Relaxed crystal structures

MgP2 (Pna21), relaxed in r2SCAN+rVV10:
{"group": "Pna2_1", "cell": {"a": 9.834, "b": 5.356, "c": 5.224}, "sites": [["Mg", "4a", 0.1486, 0.1024, 0], ["P", "4a", 0.0047, 0.7285, 0.1428], ["P", "4a", 0.1222, 0.4472, 0.3429]]}

Mg3P2 (Ia-3), relaxed in r2SCAN+rVV10:
{"group": "Ia-3", "cell": {"a": 11.988}, "sites": [["Mg", "48e", 0.1036, 0.1365, 0.6298], ["P", "8a", 0, 0, 0], ["P", "24d", 0.2737, 0, 0.25]]}

HgP (R-3m), relaxed in r2SCAN+rVV10:
{"group": "R-3m", "cell": {"a": 3.27, "c": 29.847}, "sites": [["Hg", "6c", 0, 0, 0.1189], ["P", "6c", 0, 0, 0.3128]]}

HgP2 (P63/mmc), relaxed in r2SCAN+rVV10:
{"group": "P6_3/mmc", "cell": {"a": 3.264, "c": 14.633}, "sites": [["Hg", "2b", 0, 0, 0.25], ["P", "4f", "1/3", "2/3", 0.042]]}

Mg3P2 (P42/nmc), relaxed in r2SCAN+rVV10:
{"group": "P4_2/nmc", "origin": 1, "cell": {"a": 8.467, "c": 12.073}, "sites": [["Mg", "8g", 0, 0.2242, 0.1083], ["Mg", "8g", 0, 0.2803, 0.3714], ["Mg", "8g", 0, 0.2429, 0.6314], ["P", "4c", 0, 0, 0.2525], ["P", "4d", 0, 0.5, 0.2294], ["P", "8f", 0.2576, 0.2576, 0]]}
